Relaxed crystal structures

TaFeGe (F-43m), relaxed in r2SCAN:
{"group": "F-43m", "cell": {"a": 5.741}, "sites": [["Ta", "4a", 0, 0, 0], ["Fe", "4c", 0.25, 0.25, 0.25], ["Ge", "4b", 0.5, 0.5, 0.5]]}

NbFeSn (F-43m), relaxed in r2SCAN:
{"group": "F-43m", "cell": {"a": 6.034}, "sites": [["Nb", "4a", 0, 0, 0], ["Fe", "4c", 0.25, 0.25, 0.25], ["Sn", "4b", 0.5, 0.5, 0.5]]}

TiFeSb (Pnma), relaxed in r2SCAN:
{"group": "Pnma", "cell": {"a": 6.638, "b": 4.239, "c": 7.285}, "sites": [["Ti", "4c", 0.0027, 0.25, 0.241], ["Fe", "4c", 0.1293, 0.25, 0.5743], ["Sb", "4c", 0.2407, 0.25, 0.9112]]}

TiFeSb (P42/mmc), relaxed in r2SCAN:
{"group": "P4_2/mmc", "cell": {"a": 4.254, "c": 11.85}, "sites": [["Ti", "2a", 0, 0, 0], ["Ti", "2f", 0.5, 0.5, 0.25], ["Fe", "4i", 0, 0.5, 0.1255], ["Sb", "2b", 0.5, 0.5, 0], ["Sb", "2e", 0, 0, 0.25]]}
